Relaxed structures from a DFT study of B at the Σ3 (112)[1-10] symmetric tilt grain boundary (coherent twin) in bcc Mo

They can include metastable forms and reference structures, such as a clean host or a free molecule. Learned potentials proposed many of the starting structures, and made any amorphous part.

A bicrystal and its third vector (BMo120), relaxed in r2SCAN:
121
Lattice="8.9117 0 0 4.4559 8.186 -0.0006 0 -0.0019 25.9595" pbc="T T T"
Mo 2.223 0.465 0.001
Mo 6.68 0.465 0.001
Mo 2.222 3.196 0.001
Mo 6.68 3.196 0.001
Mo 6.676 5.922 0.001
Mo 11.138 5.922 0.001
Mo 4.451 2.263 1.364
Mo 8.907 2.268 1.364
Mo 4.451 4.994 1.363
Mo 8.907 4.996 1.362
Mo 4.451 7.723 1.361
Mo 8.907 7.721 1.364
Mo 2.224 1.368 2.614
Mo 6.678 1.368 2.614
Mo 6.678 4.097 2.613
Mo 11.136 4.097 2.613
Mo 6.679 6.827 2.614
Mo 11.135 6.827 2.614
Mo 4.451 0.443 3.897
Mo 8.907 0.445 3.9
Mo 4.451 3.171 3.901
Mo 8.907 3.172 3.896
Mo 4.451 5.9 3.899
Mo 8.907 5.899 3.901
Mo 2.224 2.263 5.18
Mo 6.678 2.263 5.18
Mo 6.679 4.993 5.179
Mo 11.135 4.993 5.179
Mo 6.679 7.721 5.179
Mo 11.135 7.721 5.179
Mo 4.451 1.36 6.475
Mo 8.907 1.359 6.463
Mo 4.451 4.086 6.473
Mo 8.907 4.084 6.469
Mo 4.451 6.813 6.47
Mo 8.907 6.821 6.468
Mo 2.224 0.448 7.763
Mo 6.678 0.448 7.763
Mo 2.224 3.181 7.763
Mo 6.678 3.181 7.763
Mo 6.683 5.907 7.761
Mo 11.131 5.907 7.76
Mo 8.907 2.265 9.037
Mo 4.451 4.998 9.048
Mo 8.907 5.017 9.019
Mo 4.451 7.712 9.011
Mo 8.907 7.741 9.049
Mo 4.451 2.271 9.058
Mo 2.221 1.353 10.33
Mo 6.681 1.353 10.33
Mo 2.238 4.087 10.331
Mo 6.664 4.087 10.331
Mo 6.68 6.801 10.341
Mo 11.134 6.801 10.341
Mo 8.907 0.389 11.511
Mo 8.907 3.34 11.485
Mo 4.451 0.464 11.606
Mo 4.451 3.181 11.611
Mo 4.451 5.883 11.606
Mo 8.907 5.969 11.592
B 8.907 1.874 12.981
Mo 2.201 2.197 12.981
Mo 6.701 2.197 12.981
Mo 6.691 4.984 12.981
Mo 11.122 4.984 12.981
Mo 6.691 7.667 12.981
Mo 11.123 7.667 12.981
Mo 4.451 3.177 14.35
Mo 8.907 0.386 14.449
Mo 4.451 0.46 14.355
Mo 4.451 5.88 14.355
Mo 8.907 5.965 14.369
Mo 8.907 3.337 14.478
Mo 2.221 1.35 15.631
Mo 6.681 1.35 15.631
Mo 2.239 4.084 15.631
Mo 6.663 4.084 15.631
Mo 6.68 6.799 15.621
Mo 11.134 6.799 15.621
Mo 4.451 2.268 16.904
Mo 8.907 2.261 16.925
Mo 4.451 4.995 16.913
Mo 8.907 5.014 16.943
Mo 8.907 7.738 16.913
Mo 4.451 7.709 16.95
Mo 2.224 0.445 18.199
Mo 6.678 0.445 18.199
Mo 2.224 3.178 18.199
Mo 6.678 3.178 18.199
Mo 6.683 5.904 18.201
Mo 11.131 5.904 18.201
Mo 4.451 1.357 19.487
Mo 8.907 1.356 19.499
Mo 4.451 4.083 19.489
Mo 8.907 4.081 19.493
Mo 4.451 6.81 19.492
Mo 8.907 6.817 19.494
Mo 2.224 2.26 20.781
Mo 6.678 2.26 20.781
Mo 6.679 4.99 20.783
Mo 11.135 4.99 20.783
Mo 6.679 7.718 20.783
Mo 11.135 7.718 20.783
Mo 4.451 0.44 22.065
Mo 8.907 0.442 22.062
Mo 4.451 3.167 22.061
Mo 8.907 3.169 22.066
Mo 4.451 5.896 22.062
Mo 8.907 5.896 22.061
Mo 2.224 1.365 23.348
Mo 6.678 1.365 23.348
Mo 6.678 4.094 23.349
Mo 11.136 4.094 23.349
Mo 6.679 6.823 23.348
Mo 11.135 6.823 23.348
Mo 4.451 2.26 24.597
Mo 8.907 2.265 24.598
Mo 4.451 4.99 24.599
Mo 8.907 4.993 24.6
Mo 4.451 7.72 24.6
Mo 8.907 7.717 24.598

A bicrystal and its third vector (BMo60), relaxed in r2SCAN:
61
Lattice="4.4559 2.7287 0 -4.4559 5.4573 -0.0002 0.0001 -0.0006 26.0365" pbc="T T T"
Mo -2.222 3.206 0.001
Mo 2.232 3.205 0.001
Mo -2.221 5.934 0.001
Mo 0.004 2.275 1.362
Mo 0.003 5.004 1.359
Mo 0.004 7.734 1.36
Mo 2.232 1.378 2.612
Mo -2.225 4.105 2.611
Mo 2.23 4.107 2.611
Mo 0.001 0.452 3.898
Mo 0.001 3.181 3.895
Mo 0.002 5.907 3.897
Mo 2.226 2.27 5.177
Mo -2.227 4.999 5.176
Mo 2.228 4.999 5.181
Mo 0.001 1.363 6.462
Mo 0 4.094 6.469
Mo -0.004 6.823 6.469
Mo -2.226 3.18 7.758
Mo 2.223 3.181 7.763
Mo -2.233 5.904 7.759
Mo 0.002 2.267 9.039
Mo -0.006 5.015 9.033
Mo -0.004 7.717 9.017
Mo -2.245 4.085 10.343
Mo 2.242 4.093 10.332
Mo -2.237 6.805 10.341
Mo -0.011 0.396 11.546
Mo 0.005 3.334 11.505
Mo -0.005 5.938 11.626
B -0.019 1.881 13.019
Mo 2.168 2.144 13.019
Mo -2.205 4.931 13.019
Mo 2.251 4.913 13.019
Mo -0.005 5.938 14.412
Mo -0.011 0.395 14.492
Mo 0.005 3.333 14.533
Mo -2.245 4.084 15.695
Mo 2.242 4.093 15.706
Mo -2.237 6.804 15.697
Mo 0.002 2.266 16.999
Mo -0.006 5.014 17.005
Mo -0.004 7.716 17.021
Mo -2.226 3.179 18.28
Mo 2.224 3.18 18.275
Mo -2.233 5.904 18.279
Mo 0.001 1.362 19.576
Mo 0 4.093 19.569
Mo -0.004 6.822 19.569
Mo 2.226 2.269 20.861
Mo -2.227 4.998 20.863
Mo 2.229 4.998 20.857
Mo 0.002 0.451 22.14
Mo 0.001 3.18 22.143
Mo 0.002 5.906 22.141
Mo 2.233 1.377 23.426
Mo -2.225 4.104 23.427
Mo 2.231 4.106 23.427
Mo 0.004 2.274 24.676
Mo 0.003 5.003 24.679
Mo 0.005 7.733 24.678

A bicrystal and its third vector (BMo20), relaxed in r2SCAN:
21
Lattice="4.4559 0 0 0 2.7287 0.0001 -0.0001 0.0006 26.3277" pbc="T T T"
Mo 2.223 0.469 0.001
Mo 4.451 2.272 1.352
Mo 2.223 1.37 2.612
Mo 4.451 0.453 3.898
Mo 2.223 2.268 5.183
Mo 4.451 1.371 6.465
Mo 2.223 0.45 7.764
Mo 4.451 2.274 9.027
Mo 2.223 1.38 10.356
Mo 4.45 0.536 11.559
B 4.45 1.883 13.165
Mo 2.222 2.015 13.165
Mo 4.45 0.536 14.771
Mo 2.222 1.381 15.974
Mo 4.45 2.274 17.302
Mo 2.222 0.45 18.566
Mo 4.451 1.372 19.864
Mo 2.223 2.269 21.147
Mo 4.451 0.453 22.432
Mo 2.223 1.371 23.718
Mo 4.451 2.272 24.977
